Relaxed structures: Fm-3m RbH(100) on R3m MoS2(0001)

6 cells of RbH(100) on 12 of MoS2(0001), with [01-3] along [1-210]; the film is strained by +2.7% and −4.1% in the plane and +0.3% along its normal. The learned potential PET-MAD placed the film on the substrate, for up to three pairs of terminations. DFT then relaxed up to 6 Å on each side of the interface, with the rest of the substrate held and the rest of the film rigid, and the same atoms of each slab alone.

The interface (42 H, 48 Mo, 42 Rb and 96 S atoms), relaxed in r2SCAN+rVV10:
228
Lattice="-9.5327 0 0 3.1776 -11.0074 0 0 0 57.6" pbc="T T F"
S -4.768 -10.081 7.258
S -1.591 -10.081 7.258
S 1.587 -10.081 7.258
S -6.357 -7.329 7.258
S -3.18 -7.329 7.258
S -0.002 -7.329 7.258
S -7.946 -4.577 7.258
S -4.768 -4.577 7.258
S -1.591 -4.577 7.258
S -6.357 -1.825 7.258
S -3.18 -1.825 7.258
S -0.002 -1.825 7.258
Mo -3.18 -10.999 8.813
Mo -0.002 -10.999 8.813
Mo 3.175 -10.999 8.813
Mo -4.769 -8.247 8.813
Mo -1.591 -8.247 8.813
Mo 1.586 -8.247 8.813
Mo -6.358 -5.495 8.813
Mo -3.18 -5.495 8.813
Mo -0.002 -5.495 8.813
Mo -7.946 -2.743 8.813
Mo -4.769 -2.743 8.813
Mo -1.591 -2.743 8.813
S -4.768 -10.08 10.366
S -1.591 -10.08 10.366
S 1.587 -10.08 10.366
S -6.357 -7.328 10.366
S -3.179 -7.328 10.366
S -0.002 -7.328 10.366
S -7.946 -4.576 10.366
S -4.768 -4.576 10.366
S -1.591 -4.576 10.366
S -6.357 -1.824 10.366
S -3.179 -1.824 10.366
S -0.002 -1.824 10.366
S -4.766 -8.255 13.401
S -1.589 -8.255 13.401
S 1.589 -8.255 13.401
S -6.355 -5.504 13.401
S -3.178 -5.504 13.401
S 0 -5.504 13.401
S -7.944 -2.752 13.401
S -4.766 -2.752 13.401
S -1.589 -2.752 13.401
S -6.355 0 13.401
S -3.178 0 13.401
S 0 0 13.401
Mo -6.355 -9.173 14.956
Mo -3.178 -9.173 14.956
Mo 0 -9.173 14.956
Mo -4.766 -6.421 14.956
Mo -1.589 -6.421 14.956
Mo 1.589 -6.421 14.956
Mo -6.355 -3.669 14.956
Mo -3.178 -3.669 14.956
Mo 0 -3.669 14.956
Mo -7.944 -0.917 14.956
Mo -4.766 -0.917 14.956
Mo -1.589 -0.917 14.956
S -4.766 -8.255 16.511
S -1.589 -8.255 16.511
S 1.589 -8.255 16.511
S -6.355 -5.504 16.511
S -3.178 -5.504 16.511
S 0 -5.504 16.511
S -7.944 -2.752 16.511
S -4.766 -2.752 16.511
S -1.589 -2.752 16.511
S -6.355 0 16.511
S -3.178 0 16.511
S 0 0 16.511
S -6.355 -9.173 19.604
S -3.178 -9.173 19.604
S 0 -9.173 19.604
S -4.766 -6.421 19.604
S -1.589 -6.421 19.604
S 1.589 -6.421 19.604
S -6.355 -3.669 19.604
S -3.178 -3.669 19.604
S 0 -3.669 19.604
S -7.944 -0.917 19.604
S -4.766 -0.917 19.604
S -1.589 -0.917 19.604
Mo -4.766 -10.09 21.158
Mo -1.589 -10.09 21.158
Mo 1.589 -10.09 21.158
Mo -6.355 -7.338 21.158
Mo -3.178 -7.338 21.158
Mo 0 -7.338 21.158
Mo -7.944 -4.586 21.158
Mo -4.766 -4.586 21.158
Mo -1.589 -4.586 21.158
Mo -6.355 -1.835 21.158
Mo -3.178 -1.835 21.158
Mo 0 -1.835 21.158
S -6.355 -9.173 22.713
S -3.178 -9.173 22.713
S 0 -9.173 22.713
S -4.766 -6.421 22.713
S -1.589 -6.421 22.713
S 1.589 -6.421 22.713
S -6.355 -3.669 22.713
S -3.178 -3.669 22.713
S 0 -3.669 22.713
S -7.944 -0.917 22.713
S -4.766 -0.917 22.713
S -1.589 -0.917 22.713
S -4.766 -10.094 25.803
S -1.586 -10.095 25.811
S 1.589 -10.094 25.81
S -6.354 -7.345 25.813
S -3.172 -7.347 25.812
S 0.004 -7.346 25.814
S -7.938 -4.595 25.811
S -4.759 -4.597 25.806
S -1.581 -4.597 25.811
S -6.351 -1.842 25.807
S -3.172 -1.843 25.804
S 0.003 -1.841 25.802
Mo -4.764 -8.265 27.363
Mo -1.585 -8.262 27.369
Mo 1.59 -8.261 27.37
Mo -6.346 -5.508 27.366
Mo -3.174 -5.512 27.364
Mo 0.007 -5.514 27.369
Mo -7.945 -2.756 27.361
Mo -4.755 -2.763 27.36
Mo -1.583 -2.757 27.359
Mo -9.529 -0.007 27.357
Mo -6.359 -0.003 27.36
Mo -3.175 -0.013 27.363
S -4.767 -10.098 28.923
S -1.591 -10.106 28.916
S 1.588 -10.098 28.921
S -6.354 -7.344 28.925
S -3.174 -7.345 28.925
S 0.005 -7.348 28.933
S -7.934 -4.586 28.919
S -4.758 -4.593 28.925
S -1.582 -4.593 28.921
S -6.351 -1.84 28.906
S -3.171 -1.844 28.921
S 0.003 -1.84 28.921
Rb -4.822 -7.453 32.216
Rb 0.968 -5.633 32.231
Rb -2.75 -3.762 32.208
Rb -0.563 -0.121 32.206
Rb -1.096 -9.252 32.262
H 1.808 -8.377 32.295
H -1.929 -6.511 32.323
H 0.183 -2.882 32.348
H -4.006 -10.201 32.376
H -5.658 -4.705 32.364
Rb -6.429 -1.949 32.358
H -3.508 -1.003 32.361
Rb -4.028 -10.193 35.31
H -1.11 -9.272 35.282
Rb 1.803 -8.368 35.282
H -4.826 -7.449 35.276
Rb -1.922 -6.524 35.289
H 0.991 -5.622 35.275
Rb -5.627 -4.705 35.304
H -2.721 -3.776 35.272
Rb 0.188 -2.87 35.296
H -6.419 -1.946 35.31
Rb -3.495 -1.02 35.3
H -0.582 -0.111 35.269
H -4.031 -10.2 38.273
Rb -1.118 -9.282 38.273
H 1.795 -8.365 38.273
Rb -4.825 -7.448 38.273
H -1.912 -6.53 38.273
Rb 1 -5.613 38.273
H -5.62 -4.696 38.273
Rb -2.707 -3.779 38.273
H 0.206 -2.861 38.273
Rb -6.414 -1.944 38.273
H -3.501 -1.027 38.273
Rb -0.588 -0.109 38.273
Rb -4.031 -10.2 41.263
H -1.118 -9.282 41.263
Rb 1.795 -8.365 41.263
H -4.825 -7.448 41.263
Rb -1.912 -6.53 41.263
H 1 -5.613 41.263
Rb -5.62 -4.696 41.263
H -2.707 -3.779 41.263
Rb 0.206 -2.861 41.263
H -6.414 -1.944 41.263
Rb -3.501 -1.027 41.263
H -0.588 -0.109 41.263
H -4.031 -10.2 44.254
Rb -1.118 -9.282 44.254
H 1.795 -8.365 44.254
Rb -4.825 -7.448 44.254
H -1.912 -6.53 44.254
Rb 1 -5.613 44.254
H -5.62 -4.696 44.254
Rb -2.707 -3.779 44.254
H 0.206 -2.861 44.254
Rb -6.414 -1.944 44.254
H -3.501 -1.027 44.254
Rb -0.588 -0.109 44.254
Rb -4.021 -10.192 47.24
Rb 1.804 -8.358 47.24
Rb -1.903 -6.523 47.24
Rb -5.61 -4.688 47.24
Rb 0.215 -2.854 47.24
Rb -3.492 -1.019 47.24
H -1.122 -9.282 47.256
H -4.829 -7.447 47.256
H 0.996 -5.613 47.256
H -2.711 -3.778 47.256
H -6.418 -1.944 47.256
H -0.593 -0.109 47.256
H -4.038 -10.208 50.153
Rb -1.121 -9.286 50.23
H 1.788 -8.373 50.153
Rb -4.829 -7.451 50.23
H -1.92 -6.538 50.153
Rb 0.997 -5.617 50.23
H -5.627 -4.704 50.153
Rb -2.71 -3.782 50.23
H 0.199 -2.869 50.153
Rb -6.417 -1.948 50.23
H -3.508 -1.035 50.153
Rb -0.592 -0.113 50.23

The strained slab of Fm-3m RbH(100) alone (42 H and 42 Rb atoms), relaxed in r2SCAN+rVV10:
84
Lattice="-9.5327 0 0 3.1776 -11.0074 0 0 0 32" pbc="T T F"
Rb -1.115 -9.289 7.039
Rb -4.83 -7.455 7.046
Rb 0.996 -5.624 7.043
Rb -2.718 -3.786 7.029
Rb -0.587 -0.12 7.043
H -4.041 -10.213 7.112
H 1.788 -8.379 7.112
H -1.924 -6.544 7.109
H -5.632 -4.707 7.112
H 0.194 -2.878 7.115
Rb -6.422 -1.952 7.057
H -3.513 -1.037 7.121
Rb -4.021 -10.2 10.042
H -1.112 -9.285 10.021
Rb 1.803 -8.372 10.043
H -4.822 -7.453 10.024
Rb -1.91 -6.532 10.035
H 1.004 -5.621 10.023
Rb -5.616 -4.699 10.043
H -2.707 -3.784 10.009
Rb 0.204 -2.872 10.042
H -6.413 -1.95 10.033
Rb -3.491 -1.028 10.042
H -0.582 -0.116 10.021
H -4.02 -10.204 13.014
Rb -1.107 -9.287 13.014
H 1.806 -8.369 13.014
Rb -4.814 -7.452 13.014
H -1.901 -6.535 13.014
Rb 1.011 -5.617 13.014
H -5.609 -4.7 13.014
Rb -2.696 -3.783 13.014
H 0.217 -2.866 13.014
Rb -6.403 -1.948 13.014
H -3.49 -1.031 13.014
Rb -0.577 -0.114 13.014
Rb -4.02 -10.204 16.004
H -1.107 -9.287 16.004
Rb 1.806 -8.369 16.004
H -4.814 -7.452 16.004
Rb -1.901 -6.535 16.004
H 1.011 -5.617 16.004
Rb -5.609 -4.7 16.004
H -2.696 -3.783 16.004
Rb 0.217 -2.866 16.004
H -6.403 -1.948 16.004
Rb -3.49 -1.031 16.004
H -0.577 -0.114 16.004
H -4.02 -10.204 18.995
Rb -1.107 -9.287 18.995
H 1.806 -8.369 18.995
Rb -4.814 -7.452 18.995
H -1.901 -6.535 18.995
Rb 1.011 -5.617 18.995
H -5.609 -4.7 18.995
Rb -2.696 -3.783 18.995
H 0.217 -2.866 18.995
Rb -6.403 -1.948 18.995
H -3.49 -1.031 18.995
Rb -0.577 -0.114 18.995
Rb -4.01 -10.196 21.981
H -1.111 -9.286 21.997
Rb 1.815 -8.362 21.981
H -4.818 -7.452 21.997
Rb -1.892 -6.527 21.981
H 1.007 -5.617 21.997
Rb -5.599 -4.693 21.981
H -2.7 -3.783 21.997
Rb 0.227 -2.858 21.981
H -6.407 -1.948 21.997
Rb -3.481 -1.024 21.981
H -0.582 -0.113 21.997
H -4.027 -10.212 24.894
H 1.799 -8.377 24.894
H -1.909 -6.543 24.894
H -5.616 -4.708 24.894
H 0.21 -2.874 24.894
H -3.497 -1.039 24.894
Rb -1.11 -9.29 24.971
Rb -4.818 -7.455 24.971
Rb 1.008 -5.621 24.971
Rb -2.699 -3.786 24.971
Rb -6.406 -1.952 24.971
Rb -0.581 -0.117 24.971
